Relaxed point defects in BaHgTe2 (I4/mcm)

Each is one defect in a periodic cell, named by the atoms that it adds and removes. Nearby atoms may have rearranged, and its site needn't be the most stable one. Unless it was free, the lattice is the bulk crystal's, which may come from another functional.

One Hg vacancy (Ba16Hg15Te32), relaxed in r2SCAN+rVV10:
63
Lattice="8.3773 -8.3773 8.6906 16.7547 0 17.3812 -16.7547 16.7547 0" pbc="T T T"
Ba 0.143 0.068 2.164
Ba -4.121 4.331 2.164
Te 2.334 -1.855 4.345
Hg 4.189 0 4.345
Te -6.043 6.523 4.345
Hg -4.189 8.377 4.345
Te 1.855 2.334 4.391
Te -1.855 6.044 4.391
Hg -8.377 12.566 4.464
Ba 4.256 -4.046 6.526
Ba -8.235 8.445 6.526
Te 7.371 -5.195 8.691
Te 5.939 -1.751 8.691
Hg 4.088 0.101 8.691
Te 2.233 1.956 8.691
Te -1.89 2.298 8.691
Hg 0 4.189 8.691
Te 1.89 6.079 8.691
Te -2.233 6.421 8.691
Hg -4.088 8.277 8.691
Te -5.939 10.128 8.691
Te -7.371 13.572 8.691
Ba 8.235 -0.068 10.855
Ba 4.182 4.252 10.879
Ba 0.063 8.371 10.879
Ba -4.256 12.423 10.855
Hg 8.377 -4.189 12.917
Te 10.713 -1.853 12.862
Hg 12.566 0 13.036
Te 6.043 1.855 13.036
Te 1.855 2.334 12.99
Te 10.232 2.334 13.036
Hg 8.377 4.189 13.036
Te -1.855 6.044 12.99
Te 6.522 6.044 13.036
Hg 4.189 8.377 13.036
Te -2.334 10.232 13.036
Te 1.855 10.711 13.036
Hg 0 12.566 13.036
Te -1.855 14.421 13.036
Te 2.336 6.524 13.21
Ba 12.56 -4.125 15.193
Ba 8.441 -0.006 15.193
Ba 4.121 4.046 15.217
Ba -0.143 8.31 15.217
Te 14.825 -5.963 17.381
Hg 16.755 -4.189 17.381
Te 14.574 -1.673 17.381
Hg 12.786 0.22 17.381
Te 10.893 2.008 17.381
Te 6.603 2.259 17.381
Hg 8.377 4.189 17.381
Te 10.151 6.119 17.381
Te 5.862 6.369 17.381
Hg 3.969 8.157 17.381
Te 2.18 10.05 17.381
Te 1.93 14.34 17.381
Ba 8.314 8.384 19.569
Ba 4.195 12.503 19.569
Te 14.419 1.853 21.552
Te 6.042 10.23 21.9
Ba 16.691 0.006 23.884
Ba 12.572 4.125 23.884
